Relaxed structures: P4/nmm PaAs2(001) on P-4m2 Si3Ge(110) [diamond structure (100)]

2 cells of PaAs2(001) on 1 of Si3Ge(110), with [1-10] along [1-10]; the film is strained by −2.8% and −3.2% in the plane and +2.7% along its normal. The learned potential PET-MAD placed the film on the substrate, for up to three pairs of terminations. DFT then relaxed up to 6 Å on each side of the interface, with the rest of the substrate held and the rest of the film rigid, and the same atoms of each slab alone.

The interface (16 As, 9 Ge, 4 H, 8 Pa and 27 Si atoms), relaxed in r2SCAN+rVV10:
64
Lattice="5.4703 0 0 0 5.496 0 0 0 56" pbc="T T F"
H 3.181 0.549 7.48
H 4.9 2.248 7.474
Si 4.038 1.404 8.347
H 0.775 4.768 8.726
H 1.963 3.562 8.86
Ge 5.4 0.074 9.708
Si 2.776 2.713 9.766
Si 1.348 1.402 11.081
Si 4.125 4.102 11.081
Ge 2.729 5.493 12.444
Si 0.007 2.755 12.46
Si 4.098 1.408 13.815
Si 1.374 4.09 13.825
Ge 0 0 15.189
Si 2.735 2.748 15.189
Si 1.368 1.401 16.556
Si 4.103 4.095 16.556
Ge 2.735 0 17.924
Si 0 2.748 17.924
Si 4.103 1.401 19.291
Si 1.368 4.095 19.291
Ge 0 0 20.659
Si 2.735 2.748 20.659
Si 1.368 1.401 22.027
Si 4.103 4.095 22.027
Ge 2.735 0 23.394
Si 0 2.748 23.394
Si 4.103 1.401 24.762
Si 1.368 4.095 24.762
Ge 0 0 26.129
Si 2.735 2.748 26.129
Si 1.371 1.397 27.521
Si 4.103 4.094 27.489
Si 5.45 2.757 28.866
Ge 2.751 5.471 28.876
Si 4.105 1.397 30.262
Si 1.358 4.083 30.261
Si 2.552 2.557 31.633
Ge 0.244 0.23 31.65
Si 4.098 4.122 32.363
As 2.725 0.002 33.923
As 0.008 2.734 33.91
Pa 2.728 2.737 34.778
Pa 5.469 5.49 34.785
As 1.365 1.363 37.081
As 4.099 1.365 37.075
As 1.364 4.111 37.076
As 4.1 4.111 37.077
Pa 5.467 2.738 39.376
Pa 2.732 5.486 39.376
As 2.734 2.74 40.133
As 5.469 5.488 40.133
As 5.469 2.739 42.349
As 2.733 5.487 42.349
Pa 2.733 2.737 43.105
Pa 5.468 5.485 43.105
As 1.36 1.359 45.415
As 4.095 1.353 45.416
As 1.36 4.101 45.416
As 4.095 4.107 45.415
Pa 5.464 2.741 47.725
Pa 2.729 5.489 47.725
As 2.73 2.742 48.545
As 5.465 5.49 48.545

The strained slab of P4/nmm PaAs2(001) alone (16 As and 8 Pa atoms), relaxed in r2SCAN+rVV10:
24
Lattice="5.4703 0 0 0 5.496 0 0 0 28" pbc="T T F"
As 0.003 2.731 6.702
As 2.738 5.479 6.702
Pa 2.738 2.731 7.57
Pa 0.003 5.479 7.57
As 1.37 1.357 9.835
As 4.106 1.358 9.836
As 1.371 4.106 9.836
As 4.105 4.105 9.835
Pa 0.003 2.731 12.135
Pa 2.738 5.479 12.135
As 2.74 2.733 12.893
As 0.005 5.481 12.893
As 0.004 2.732 15.108
As 2.74 5.48 15.108
Pa 2.739 2.73 15.864
Pa 0.003 5.478 15.864
As 4.101 1.346 18.175
As 1.366 1.352 18.174
As 1.366 4.094 18.175
As 4.101 4.1 18.174
Pa 0 2.735 20.484
Pa 2.735 5.483 20.484
As 2.736 2.735 21.304
As 0.001 5.483 21.304
